Relaxed point defects in Y2SiO5 (C2/c)

Each is one defect in a periodic cell, named by the atoms that it adds and removes. Nearby atoms may have rearranged, and its site needn't be the most stable one. Unless it was free, the lattice is the bulk crystal's, which may come from another functional.

One interstitial Be atom (BeO60Si12Y24), loosely relaxed in r2SCAN:
97
Lattice="-5.5571 0 8.8217 -7.2155 10.1085 -0.0011 -7.2155 -10.1085 -0.0011" pbc="T T T"
Y -7.952 -8.45 0.309
Y -7.909 -1.759 0.279
Y -8.143 5.288 0.335
O -3.122 -3.004 0.528
O -10.408 0.468 0.542
O -3.155 3.848 0.561
Be -5.959 4.082 0.843
O -8.071 9.543 0.846
O -8.032 -3.997 0.9
O -8.014 2.757 0.945
O -6.652 -0.02 1.2
O -6.724 -6.711 1.283
Y -10.17 -4.154 1.435
Y -2.938 -0.874 1.44
O -5.293 2.691 1.424
O -7.076 7.008 1.431
O -5.267 -4.3 1.509
O -12.442 -0.974 1.459
O -2.829 1.405 1.534
Y -10.165 2.526 1.456
O -9.905 -1.921 1.563
Si -10.886 -0.606 1.67
Si -3.658 2.794 1.69
O -9.984 4.785 1.668
Si -10.924 6.134 1.707
Si -6.323 5.943 2.569
Si -6.295 -0.58 2.696
Si -13.533 2.739 2.722
O -11.892 -4.374 2.831
O -7.26 -1.909 2.832
O -14.514 1.425 2.798
Y -7.034 -4.225 2.944
Y -14.235 -1.022 2.895
O -4.73 -0.948 2.852
O -11.966 2.353 2.852
Y -7.117 2.666 3.043
O -10.511 -6.813 3.179
O -10.515 -0.034 3.151
O -10.556 6.768 3.156
O -7.398 4.883 3.306
O -9.149 -4.027 3.494
O -9.23 2.701 3.539
O -9.15 9.438 3.483
O -13.704 -2.944 3.82
O -6.735 0.529 3.805
O -13.923 3.808 3.899
Y -9.25 -8.508 4.1
Y -9.275 -1.737 4.093
Y -9.374 5.042 4.149
Y -10.735 -5.018 4.684
Y -10.773 1.67 4.71
Y -10.712 8.488 4.706
O -6 -3.842 4.941
O -13.234 -0.428 4.918
O -5.967 2.924 4.987
O -10.813 -9.476 5.314
O -10.79 -2.745 5.318
O -10.857 3.961 5.42
O -9.47 -6.73 5.644
O -9.501 0.007 5.649
O -9.504 6.765 5.644
Y -12.954 -2.544 5.799
Y -5.735 0.85 5.849
O -8.015 -2.398 5.939
O -5.502 -1.417 5.95
Y -12.967 4.218 5.907
O -12.684 -4.808 6.046
O -15.265 0.975 5.958
O -8.02 4.322 5.987
Si -13.662 -6.122 6.122
Si -6.447 -2.751 6.063
Si -13.707 0.59 6.086
O -12.742 1.936 6.067
Si -9.084 -6.145 7.113
Si -16.309 -2.77 7.115
Si -9.09 0.579 7.123
O -17.274 -1.443 7.247
O -7.537 1.007 7.246
O -10.048 -4.825 7.25
O -14.739 -2.418 7.263
O -10.093 1.876 7.301
Y -9.703 4.132 7.348
O -14.734 4.354 7.287
Y -9.81 -2.574 7.35
Y -17.034 0.826 7.374
O -13.312 -0.04 7.542
O -13.224 6.754 7.519
O -13.284 -6.731 7.59
O -11.952 -9.439 7.898
O -11.92 -2.734 7.907
O -11.843 4.014 8.127
O -16.76 -3.862 8.241
O -9.489 -0.525 8.251
O -16.73 2.897 8.266
Y -12.061 -5.007 8.496
Y -12.127 1.624 8.484
Y -12.082 8.515 8.499

One interstitial Be atom (BeO60Si12Y24, charge -2), loosely relaxed in r2SCAN:
97
Lattice="-5.5571 0 8.8217 -7.2155 10.1085 -0.0011 -7.2155 -10.1085 -0.0011" pbc="T T T"
Y -8.071 -8.345 0.313
O -9.725 -6.709 0.282
Y -7.997 -1.786 0.285
Y -7.978 5.116 0.402
O -10.444 0.419 0.535
O -3.208 -2.923 0.591
O -8.069 -4.024 0.919
O -8.103 2.695 0.897
Be -5.548 4.093 0.881
O -8.122 9.574 0.872
O -6.712 -0.101 1.182
O -6.698 -6.719 1.28
O -7.005 6.97 1.41
Y -10.256 -4.359 1.496
O -5.279 -4.323 1.514
O -12.499 -0.95 1.498
Y -3.012 -0.782 1.459
O -5.306 2.389 1.462
Y -10.194 2.505 1.465
Si -3.66 2.954 1.465
O -9.987 -1.995 1.567
O -9.986 4.782 1.607
Si -10.923 -0.65 1.674
O -2.908 1.422 1.71
Si -10.928 6.123 1.715
Si -6.318 6.033 2.648
Si -6.34 -0.576 2.702
Si -13.545 2.764 2.742
O -10.375 -6.523 2.947
O -7.31 -1.9 2.879
O -4.788 -1.006 2.871
Y -14.3 -0.932 2.92
O -14.564 1.48 2.851
O -11.989 2.332 2.872
Y -7.047 2.745 2.925
Y -7.044 -4.193 2.962
O -11.918 -4.104 3.03
O -10.521 -0.045 3.138
O -7.449 4.948 3.247
O -10.594 6.694 3.201
O -9.221 2.708 3.52
O -9.214 9.434 3.498
O -9.138 -3.988 3.551
O -6.734 0.569 3.788
O -13.897 -2.863 3.872
O -13.877 3.866 3.904
Y -9.367 -8.437 4.006
Y -9.297 -1.746 4.097
Y -9.378 5.017 4.195
Y -10.723 -4.981 4.707
Y -10.762 1.695 4.72
Y -10.769 8.461 4.711
O -13.217 -0.383 4.902
O -5.878 3.002 4.859
O -5.984 -3.801 4.959
O -10.847 -9.469 5.295
O -10.79 -2.715 5.376
O -10.817 3.938 5.453
O -9.502 -6.729 5.624
O -9.494 -0.001 5.614
O -9.521 6.772 5.648
Y -12.95 -2.495 5.8
Y -5.741 0.923 5.859
O -15.299 0.968 5.906
O -12.694 -4.75 6.034
O -8.032 -2.417 5.991
O -5.544 -1.389 6.003
Y -12.899 4.251 5.957
O -7.96 4.279 5.996
Si -13.589 -6.117 6.056
Si -6.459 -2.749 6.107
Si -13.732 0.626 6.069
O -12.773 1.97 6.052
Si -9.075 -6.167 7.101
Si -16.302 -2.782 7.117
Si -9.104 0.564 7.09
O -14.744 -2.36 7.209
O -7.557 0.998 7.216
O -10.046 -4.848 7.267
O -17.303 -1.48 7.284
O -10.132 1.833 7.252
O -14.725 4.326 7.262
O -13.056 -6.833 7.425
Y -9.822 -2.597 7.4
Y -17.055 0.796 7.354
O -13.337 -0.026 7.519
Y -9.623 4.054 7.488
O -13.215 6.716 7.541
O -11.971 -9.452 7.901
O -11.954 -2.741 7.94
O -16.625 -3.908 8.236
O -9.505 -0.524 8.229
O -16.714 2.856 8.239
O -11.816 3.989 8.151
Y -12.083 -5.021 8.51
Y -12.134 1.639 8.514
Y -12.133 8.54 8.52

One interstitial Be atom (BeO60Si12Y24, charge -1, atomic moments summing to 0.6 μB), loosely relaxed in r2SCAN:
97
Lattice="-5.5571 0 8.8217 -7.2155 10.1085 -0.0011 -7.2155 -10.1085 -0.0011" pbc="T T T"
Y -8.067 -8.338 0.307
O -9.714 -6.694 0.277
Y -8.02 -1.792 0.321
Y -7.977 5.071 0.407
O -10.452 0.404 0.537
O -3.204 -2.926 0.593
Be -5.516 3.926 0.765
O -8.086 -4.024 0.926
O -8.089 2.68 0.896
O -8.105 9.564 0.903
O -6.726 -0.096 1.199
O -6.691 -6.714 1.274
O -5.314 2.378 1.433
O -6.872 6.876 1.378
Y -10.27 -4.359 1.499
O -5.282 -4.315 1.53
O -12.514 -0.944 1.543
Y -3.008 -0.786 1.464
Y -10.2 2.494 1.455
Si -3.643 2.949 1.451
O -10.015 -2.007 1.583
O -9.986 4.774 1.607
Si -10.932 -0.65 1.689
O -2.904 1.427 1.708
Si -10.927 6.121 1.718
Si -6.339 -0.598 2.707
Si -13.536 2.785 2.74
Si -6.391 6.232 2.81
O -10.397 -6.502 2.931
O -7.323 -1.909 2.871
O -4.788 -1.026 2.87
O -14.576 1.515 2.862
O -11.989 2.326 2.87
Y -7.065 2.644 2.941
Y -7.059 -4.19 2.976
O -12.022 -4.142 3.005
Y -14.31 -0.782 2.952
O -7.385 4.931 3.024
O -10.502 -0.032 3.139
O -10.562 6.69 3.199
O -9.171 -3.982 3.547
O -9.205 2.707 3.516
O -9.224 9.461 3.505
O -6.729 0.539 3.807
O -13.862 3.881 3.905
Y -9.395 -8.415 4.013
O -14.039 -2.784 3.953
Y -9.297 -1.74 4.11
Y -9.338 5.01 4.161
Y -10.741 -4.976 4.712
Y -10.761 1.691 4.723
Y -10.766 8.45 4.719
O -5.863 3.004 4.836
O -13.168 -0.347 4.896
O -5.985 -3.793 4.97
O -10.848 -9.467 5.305
O -10.809 -2.71 5.376
O -10.797 3.956 5.419
O -9.498 -6.707 5.613
O -9.488 0 5.617
O -9.512 6.751 5.65
Y -12.937 -2.44 5.879
Y -5.733 0.914 5.879
O -15.295 0.964 5.888
Y -12.89 4.263 5.95
O -7.942 4.283 5.927
Si -13.571 -6.11 6.032
O -12.71 -4.721 6.002
O -8.034 -2.418 6
O -5.539 -1.392 6.025
Si -6.46 -2.749 6.128
Si -13.727 0.639 6.064
O -12.77 1.981 6.076
Si -9.072 -6.161 7.099
Si -16.308 -2.798 7.121
Si -9.101 0.565 7.093
O -14.753 -2.374 7.239
O -7.555 1.001 7.229
O -10.126 1.84 7.239
O -10.057 -4.851 7.271
O -17.308 -1.495 7.286
O -14.722 4.338 7.269
O -13.054 -6.818 7.407
Y -9.812 -2.602 7.41
Y -17.049 0.784 7.354
Y -9.591 4.057 7.438
O -13.337 -0.061 7.495
O -13.22 6.711 7.565
O -11.964 -9.451 7.918
O -11.961 -2.732 7.954
O -11.808 3.948 8.125
O -16.637 -3.927 8.237
O -9.515 -0.517 8.234
O -16.698 2.846 8.227
Y -12.088 -5.016 8.521
Y -12.134 1.59 8.486
Y -12.121 8.536 8.534

One interstitial Be atom (BeO60Si12Y24, charge +1, atomic moments summing to 0.6 μB), loosely relaxed in r2SCAN:
97
Lattice="-5.5571 0 8.8217 -7.2155 10.1085 -0.0011 -7.2155 -10.1085 -0.0011" pbc="T T T"
Y -7.924 -8.467 0.289
Y -7.925 5.125 0.252
Y -7.871 -1.831 0.404
Be -8.794 0.731 0.407
O -3.295 3.853 0.536
O -3.281 -2.853 0.561
O -10.411 0.56 0.553
O -8.019 -4.087 0.925
O -8.241 2.175 0.851
O -8.033 9.47 0.915
O -6.328 -0.17 1.1
O -6.673 6.768 1.232
O -6.684 -6.779 1.271
Y -2.963 -0.786 1.439
Y -10.177 -4.201 1.456
O -12.462 -0.849 1.484
Y -10.374 2.724 1.51
O -9.87 4.868 1.504
O -5.21 -4.412 1.572
O -10 -1.948 1.603
O -2.739 1.472 1.569
O -5.285 2.421 1.565
Si -10.885 -0.574 1.703
Si -3.71 2.795 1.699
Si -10.882 6.164 1.699
Si -6.188 -0.673 2.639
Si -13.569 2.735 2.748
O -7.278 4.763 2.694
Si -6.304 6.101 2.678
O -7.204 -1.97 2.758
O -14.509 1.403 2.845
O -11.959 -4.362 2.864
O -4.65 -1.055 2.934
Y -7.107 2.468 2.934
Y -7.023 -4.242 2.974
Y -14.237 -0.846 2.974
O -12.002 2.393 2.954
O -10.498 -6.711 3.15
O -10.555 0.011 3.182
O -10.456 6.702 3.178
O -9.145 -3.982 3.494
O -9.215 2.82 3.47
O -9.136 9.486 3.501
O -6.712 0.414 3.74
O -14.019 -2.977 3.841
O -14.044 3.784 3.897
Y -9.28 -8.432 4.083
Y -9.247 -1.699 4.058
Y -9.218 5.06 4.142
Y -10.685 -4.98 4.709
Y -10.677 1.742 4.735
Y -10.648 8.465 4.729
O -6.031 -3.892 4.995
O -6.139 2.843 4.953
O -13.355 -0.528 5.164
O -10.829 -9.443 5.292
O -10.825 -2.681 5.282
O -10.832 4.054 5.338
O -9.394 0.063 5.595
O -9.519 -6.71 5.665
O -9.446 6.77 5.7
Y -5.756 0.773 5.797
O -12.676 -4.88 5.945
Y -12.977 -2.64 5.861
O -8.008 -2.359 5.924
Y -12.971 4.136 5.871
O -5.45 -1.478 5.977
O -15.283 1.117 5.95
O -8.022 4.387 5.991
Si -13.686 -6.168 6.11
Si -6.457 -2.773 6.097
O -12.648 1.845 6.069
Si -13.771 0.645 6.206
Si -9.094 -6.1 7.115
Si -9.017 0.639 7.07
O -10.024 -4.754 7.22
Si -16.272 -2.717 7.161
O -17.215 -1.369 7.243
O -9.977 1.979 7.173
Y -9.813 -2.499 7.333
O -14.7 -2.395 7.336
Y -17.099 0.908 7.313
O -7.463 0.993 7.261
O -14.733 4.325 7.294
Y -9.825 4.283 7.365
O -13.262 -6.729 7.582
O -13.3 6.776 7.589
O -13.612 0.242 7.817
O -11.966 -9.464 7.871
O -11.927 -2.754 7.869
O -11.976 3.946 7.988
O -9.514 -0.407 8.207
O -16.782 -3.774 8.294
O -16.825 2.977 8.273
Y -12.008 -5.046 8.513
Y -11.843 1.66 8.493
Y -12.029 8.502 8.505

One interstitial B atom (BO60Si12Y24, charge +3), loosely relaxed in r2SCAN:
97
Lattice="-5.5571 0 8.8217 -7.2155 10.1085 -0.0011 -7.2155 -10.1085 -0.0011" pbc="T T T"
Y -7.988 -8.385 0.314
Y -7.999 -1.782 0.336
Y -8.266 5.112 0.351
O -10.421 0.339 0.517
O -3.201 3.794 0.528
O -3.059 -3.059 0.564
O -7.999 2.823 0.798
O -8.003 -4.018 0.98
O -6.247 6.413 0.958
O -8.037 9.513 0.952
O -6.67 -6.729 1.221
O -6.738 -0.062 1.243
O -5.282 -4.251 1.498
O -12.509 -1.013 1.504
Y -2.936 -0.879 1.488
Y -10.144 2.392 1.47
O -5.263 2.414 1.517
Y -10.038 -4.323 1.604
O -10.006 -2.064 1.592
O -2.756 1.39 1.577
Si -10.927 -0.703 1.669
Si -3.686 2.734 1.689
O -10.056 4.703 1.682
Si -10.932 6.101 1.722
Si -6.319 -0.592 2.734
Si -13.493 2.801 2.691
O -7.37 4.934 2.717
Si -6.199 6.077 2.665
O -14.543 1.545 2.849
O -11.959 2.309 2.84
O -11.915 -4.507 2.91
O -7.319 -1.888 2.891
O -4.763 -1.014 2.861
Y -7.018 2.62 2.947
Y -6.955 -4.114 3.021
Y -14.214 -0.681 2.992
O -10.44 -6.735 3.117
O -10.51 -0.065 3.117
O -10.546 6.708 3.181
O -9.163 2.673 3.502
O -9.159 9.431 3.535
O -9.115 -4.054 3.576
O -13.843 -2.811 3.62
O -6.714 0.549 3.823
O -13.805 3.91 3.851
Y -9.314 -8.486 4.099
Y -9.299 -1.74 4.143
Y -9.368 4.964 4.069
Y -10.778 1.616 4.689
Y -10.767 8.457 4.722
Y -10.693 -5.064 4.783
O -5.917 2.985 4.906
O -13.119 -0.363 4.967
O -5.965 -3.78 5.063
O -10.838 -9.494 5.326
O -10.833 -2.761 5.347
O -10.794 3.882 5.404
O -9.446 -6.78 5.675
O -9.516 -0.005 5.669
O -9.62 6.637 5.728
Y -5.747 0.901 5.843
Y -12.917 4.236 5.834
O -7.977 4.379 5.802
Y -12.937 -2.502 5.878
O -15.239 0.945 5.927
Si -13.627 -6.079 6.045
O -12.691 -4.749 5.979
O -8.057 -2.394 5.99
O -5.543 -1.364 6.04
Si -13.678 0.623 6.145
Si -6.488 -2.707 6.178
O -12.725 1.973 6.185
Si -9.042 -6.172 7.129
Si -16.405 -2.81 7.13
Si -9.099 0.543 7.146
O -10.042 -4.872 7.263
O -17.295 -1.462 7.259
Y -17.002 0.832 7.348
O -7.562 1.031 7.27
O -10.118 1.846 7.325
Y -9.527 3.94 7.254
O -14.691 4.385 7.25
O -14.836 -2.657 7.383
Y -9.821 -2.608 7.403
O -13.363 -6.674 7.537
O -13.334 -0.105 7.564
O -13.318 6.872 7.681
O -11.96 -9.363 7.914
O -11.982 -2.734 7.912
O -11.639 4.669 8.128
O -9.502 -0.544 8.287
O -16.617 2.853 8.282
O -9.841 6.231 8.356
Y -12.071 -5.006 8.516
Y -12.125 8.696 8.453
Y -12.068 1.537 8.587
B -11.115 5.761 8.719

One interstitial B atom (BO60Si12Y24, charge +1), loosely relaxed in r2SCAN:
97
Lattice="-5.5571 0 8.8217 -7.2155 10.1085 -0.0011 -7.2155 -10.1085 -0.0011" pbc="T T T"
Y -7.926 -1.713 0.287
Y -7.978 4.918 0.327
Y -8.076 -8.162 0.379
O -3.125 -2.939 0.518
O -10.405 0.482 0.545
O -3.167 3.774 0.551
B -13.685 0.201 0.684
O -8.067 -3.965 0.84
O -7.756 9.384 0.805
O -8.084 2.717 0.95
O -12.55 -0.865 1.231
O -6.69 0.004 1.244
O -6.649 6.57 1.153
O -6.866 -6.556 1.431
Y -10.176 -4.205 1.419
Y -2.845 -0.87 1.409
O -5.225 -4.278 1.479
O -10.034 -1.941 1.516
Y -10.243 2.547 1.481
Si -10.944 -0.593 1.624
O -2.753 1.411 1.602
O -5.281 2.422 1.551
O -9.955 4.778 1.605
Si -3.717 2.751 1.709
Si -10.871 6.142 1.672
Si -6.26 -0.634 2.68
Si -6.29 6.128 2.687
O -11.942 -4.366 2.84
O -7.274 -1.93 2.776
O -4.683 -1.006 2.779
Si -13.591 2.82 2.827
Y -7.032 -4.247 2.888
O -12.028 2.388 2.89
O -7.279 4.824 2.907
Y -14.203 -0.597 3.043
Y -7.059 2.507 2.988
O -10.7 -0.09 3.144
O -10.455 6.736 3.13
O -10.532 -6.747 3.162
O -14.645 1.617 3.159
O -9.171 -4.001 3.45
O -9.208 2.665 3.523
O -9.138 9.478 3.463
O -13.875 -2.782 3.726
O -6.672 0.409 3.871
O -13.889 3.94 3.971
Y -9.282 -1.729 4.063
Y -9.297 4.973 4.106
Y -9.393 -8.444 4.159
Y -10.701 -5.005 4.69
Y -10.789 1.707 4.743
Y -10.69 8.437 4.665
O -5.972 -3.781 4.824
O -13.174 -0.404 5.024
O -6.047 2.838 5.002
O -10.793 -2.73 5.298
O -10.878 -9.515 5.399
O -10.824 3.993 5.355
O -9.438 0.026 5.631
O -9.431 6.729 5.588
O -9.553 -6.75 5.682
Y -12.927 -2.535 5.811
O -12.715 -4.809 5.916
O -8.009 -2.391 5.914
Y -5.786 0.752 5.906
Y -12.952 4.289 5.925
Si -6.459 -2.807 6.012
O -5.445 -1.515 6.041
O -15.277 0.953 5.969
O -8.025 4.326 5.992
Si -13.667 -6.139 6.097
O -12.746 1.977 6.066
Si -13.701 0.648 6.155
Si -9.135 -6.163 7.145
Si -16.246 -2.802 7.052
O -17.2 -1.465 7.144
Si -9.068 0.601 7.118
O -10.051 -4.8 7.236
O -14.69 -2.461 7.251
Y -9.785 -2.546 7.35
O -7.514 1.027 7.323
O -10.079 1.89 7.252
O -14.777 4.248 7.317
Y -16.977 0.8 7.364
Y -9.821 4.139 7.379
O -13.258 6.518 7.4
O -13.2 -6.687 7.572
O -13.343 0.039 7.62
O -11.925 -2.698 7.877
O -11.931 3.981 7.97
O -19.109 0.396 8.069
O -16.839 -3.807 8.21
O -9.461 -0.499 8.254
O -16.858 2.893 8.286
Y -11.878 8.012 8.331
Y -12.034 -4.95 8.5
Y -12.086 1.731 8.534

One interstitial B atom (BO60Si12Y24, charge +2, atomic moments summing to 0.7 μB), loosely relaxed in r2SCAN:
97
Lattice="-5.5571 0 8.8217 -7.2155 10.1085 -0.0011 -7.2155 -10.1085 -0.0011" pbc="T T T"
Y -8.194 -8.077 0.345
Y -7.929 -1.715 0.301
Y -7.973 4.917 0.332
O -3.134 -2.927 0.53
O -10.418 0.494 0.532
O -3.094 3.73 0.535
B -13.714 0.146 0.623
O -7.734 9.497 0.844
O -8.064 -3.97 0.857
O -8.083 2.719 0.934
O -6.656 6.612 1.198
O -12.609 -0.728 1.305
O -6.696 0.024 1.253
O -6.851 -6.59 1.389
Y -10.169 -4.207 1.426
Y -2.903 -0.865 1.43
O -5.225 -4.292 1.496
O -10.11 -1.943 1.489
O -5.284 2.469 1.532
Y -10.232 2.56 1.469
Si -10.949 -0.556 1.633
O -2.78 1.399 1.626
O -9.946 4.786 1.608
Si -3.72 2.759 1.714
Si -10.872 6.142 1.678
Si -6.279 -0.63 2.684
Si -6.285 6.095 2.71
O -11.937 -4.386 2.84
O -7.298 -1.922 2.769
O -4.706 -1.015 2.787
Si -13.59 2.803 2.796
Y -7.031 -4.23 2.902
O -12.031 2.371 2.856
O -7.282 4.8 2.887
O -14.602 1.526 2.997
Y -7.067 2.496 2.974
Y -14.255 -0.743 3.118
O -10.665 -0.075 3.148
O -10.458 6.74 3.135
O -10.507 -6.734 3.154
O -9.169 -3.992 3.447
O -9.207 2.677 3.514
O -9.156 9.449 3.471
O -13.89 -2.853 3.788
O -6.679 0.405 3.884
O -13.944 3.89 3.951
Y -9.356 -8.443 4.13
Y -9.285 -1.725 4.08
Y -9.295 4.977 4.108
Y -10.687 -5.007 4.698
Y -10.772 1.705 4.728
Y -10.718 8.425 4.674
O -5.964 -3.78 4.846
O -13.163 -0.441 5.017
O -6.055 2.842 4.996
O -10.785 -2.734 5.31
O -10.83 3.991 5.347
O -10.86 -9.504 5.378
O -9.436 0.029 5.632
O -9.453 6.74 5.602
O -9.526 -6.76 5.676
O -12.699 -4.814 5.915
Y -12.902 -2.557 5.858
O -8.001 -2.387 5.923
Y -5.77 0.768 5.895
O -15.25 0.939 5.91
Y -12.959 4.266 5.913
Si -6.454 -2.802 6.036
O -12.731 1.959 6.044
O -8.028 4.35 5.98
Si -13.673 -6.126 6.083
O -5.43 -1.511 6.089
Si -13.68 0.629 6.138
Si -9.123 -6.156 7.138
Si -16.244 -2.801 7.062
Si -9.067 0.605 7.115
O -10.046 -4.799 7.226
O -17.18 -1.448 7.174
O -14.687 -2.494 7.276
Y -16.94 0.829 7.33
O -7.512 1.042 7.319
O -10.076 1.893 7.256
O -14.766 4.264 7.313
Y -9.773 -2.546 7.355
Y -9.825 4.134 7.364
O -13.246 6.534 7.43
O -13.231 -6.667 7.569
O -13.35 0.028 7.611
O -11.914 -2.696 7.904
O -11.931 3.986 7.954
O -19.074 0.485 8.095
O -16.894 -3.79 8.217
O -9.45 -0.491 8.258
O -16.842 2.899 8.279
Y -11.804 7.94 8.333
Y -12.021 -4.95 8.503
Y -12.089 1.732 8.525

One interstitial P atom (O60PSi12Y24, charge -3), loosely relaxed in r2SCAN:
97
Lattice="-5.5571 0 8.8217 -7.2155 10.1085 -0.0011 -7.2155 -10.1085 -0.0011" pbc="T T T"
Y -7.969 -8.388 0.268
Y -7.976 -1.706 0.311
Y -7.838 5.007 0.334
O -10.422 0.467 0.568
O -3.315 3.848 0.586
O -3.701 -2.855 0.668
O -0.771 -0.356 0.802
O -8.168 -3.968 0.87
O -8.015 2.744 0.912
O -5.673 6.331 0.98
O -6.717 -0.019 1.237
O -6.765 -6.75 1.26
Y -10.446 -4.133 1.406
Y -2.826 -0.886 1.432
Y -10.16 2.567 1.44
O -5.435 -4.502 1.541
O -2.712 1.447 1.524
O -9.982 -1.907 1.597
O -12.485 -0.881 1.565
O -5.245 2.338 1.593
O -10.104 4.789 1.578
Si -10.915 -0.566 1.724
Si -3.682 2.746 1.726
Si -11.121 6.084 1.77
P -8.246 7.152 1.867
Si -6.176 6.16 2.592
Si -6.288 -0.601 2.698
Si -13.532 2.775 2.718
O -7.265 -1.928 2.822
O -4.715 -0.92 2.835
O -11.961 2.393 2.834
O -7.081 4.741 2.84
Y -7.151 -4.232 2.925
O -14.49 1.467 2.901
O -11.876 -4.559 3.032
Y -14.276 -0.828 3.007
Y -7.011 2.563 2.992
O -10.468 -6.824 3.202
O -10.489 0.018 3.182
O -10.938 6.561 3.317
O -9.22 -3.961 3.506
O -9.16 2.76 3.475
O -9.193 9.608 3.553
O -13.431 -2.82 3.821
O -6.755 0.458 3.848
O -13.947 3.846 3.871
Y -9.198 5.162 3.925
Y -9.238 -8.44 4.139
Y -9.258 -1.709 4.124
Y -10.695 -5.013 4.745
Y -10.711 1.794 4.698
Y -10.723 8.482 4.654
O -6.192 -3.845 4.919
O -13.209 -0.395 5.004
O -5.945 2.911 5.004
O -10.798 -9.46 5.342
O -10.787 4.087 5.285
O -10.755 -2.689 5.374
O -9.262 6.94 5.455
O -9.473 0.061 5.603
O -9.424 -6.69 5.669
O -8.019 4.372 5.805
Y -12.886 -2.473 5.852
O -5.499 -1.445 5.88
Y -5.697 0.813 5.86
Y -12.91 4.281 5.871
O -12.705 -4.769 6.035
O -15.23 1.016 6.018
O -12.705 2.002 5.968
Si -13.684 -6.088 6.074
Si -6.46 -2.753 6.08
O -8.022 -2.326 6.052
Si -13.658 0.673 6.138
Si -16.197 -2.698 6.99
Si -9.055 0.615 7.075
Si -9.064 -6.129 7.155
O -14.692 -2.15 7.203
O -7.51 1.052 7.186
O -10.045 1.922 7.213
O -10.059 -4.825 7.293
O -17.316 -1.519 7.26
Y -9.743 4.17 7.301
O -14.715 4.362 7.327
Y -9.831 -2.545 7.421
Y -17.051 0.768 7.393
O -13.136 6.672 7.46
O -13.414 -6.627 7.587
O -13.225 0.104 7.603
O -11.931 -9.344 7.859
O -11.974 -2.699 7.945
O -11.876 3.97 7.885
O -16.428 -3.924 8.004
O -9.448 -0.459 8.222
O -16.722 2.865 8.253
Y -12.159 -4.965 8.51
Y -12 1.75 8.537
Y -12.11 8.321 8.725

One interstitial P atom (O60PSi12Y24, charge -1), loosely relaxed in r2SCAN:
97
Lattice="-5.5571 0 8.8217 -7.2155 10.1085 -0.0011 -7.2155 -10.1085 -0.0011" pbc="T T T"
Y -8.336 -7.763 0.217
Y -7.838 -1.714 0.252
Y -8.002 4.901 0.305
O -3.214 -2.949 0.465
O -10.644 0.46 0.596
O -3.199 3.802 0.612
O -8.024 -3.938 0.853
O -8.102 2.714 0.97
O -7.856 8.493 1.062
O -6.645 -0.019 1.21
O -6.433 6.155 1.166
O -6.849 -6.524 1.414
Y -10.144 -4.112 1.433
Y -2.709 -0.865 1.362
O -5.212 -4.315 1.521
Y -10.244 2.506 1.501
O -9.707 -1.859 1.574
O -2.808 1.43 1.58
O -5.328 2.477 1.595
O -9.937 4.794 1.616
O -12.251 -1.466 1.681
Si -10.848 -0.686 1.724
Si -10.866 6.158 1.661
Si -3.755 2.754 1.778
O -4.613 -0.943 2.729
Si -6.191 -0.626 2.662
O -7.14 -1.963 2.791
Y -14.117 -0.714 2.833
Si -13.613 2.812 2.794
Si -6.207 5.987 2.764
O -11.845 -4.453 2.917
Y -7.009 -4.262 2.891
O -12.045 2.396 2.865
O -14.568 1.525 3.003
Y -7.086 2.51 3.069
O -7.252 4.757 3.087
O -10.451 6.78 3.101
O -10.52 -6.802 3.234
O -10.512 -0.024 3.177
O -9.128 -3.99 3.447
O -9.075 9.536 3.45
O -9.243 2.689 3.543
O -13.837 -2.852 3.692
O -6.7 0.411 3.822
O -13.977 3.873 3.966
Y -9.133 -1.682 4.069
Y -9.326 5.029 4.087
Y -9.31 -8.506 4.173
Y -10.654 8.526 4.624
Y -10.636 -5.01 4.718
Y -10.826 1.703 4.735
O -6.006 -3.867 4.836
O -13.274 -0.401 4.981
O -6.13 2.862 5.108
O -10.723 -2.668 5.257
O -10.893 -9.513 5.357
O -10.839 4.012 5.355
O -9.45 0.043 5.628
O -9.444 6.82 5.569
O -9.519 -6.764 5.704
O -12.713 -4.745 5.718
Y -12.883 -2.498 5.73
O -5.403 -1.511 5.775
O -7.922 -2.377 5.943
Y -12.961 4.272 5.906
O -8.118 4.467 5.894
Si -13.756 -5.978 6.038
Si -6.354 -2.797 6.006
Y -5.855 0.723 5.962
O -12.821 1.974 6.004
Si -13.773 0.64 6.139
O -15.351 0.964 6.071
Si -16.213 -2.733 7.024
Si -9.102 -6.139 7.142
Si -9.117 0.705 7.082
O -7.71 1.476 7.13
O -10.03 -4.775 7.185
O -14.641 -2.453 7.207
O -17.163 -1.411 7.221
O -10.254 1.882 7.226
Y -9.726 -2.485 7.301
O -14.756 4.333 7.28
Y -17.246 0.879 7.437
Y -9.828 4.136 7.371
O -13.11 6.545 7.385
O -13.515 -6.159 7.633
O -13.323 0.041 7.594
O -12.114 -8.509 7.761
O -11.867 -2.696 7.829
O -11.949 3.953 7.944
O -16.77 -3.779 8.191
O -9.332 -0.44 8.209
O -16.757 2.967 8.336
Y -11.967 -4.881 8.495
Y -12.126 1.733 8.549
Y -11.635 7.783 8.599
P -19.961 0.011 8.8
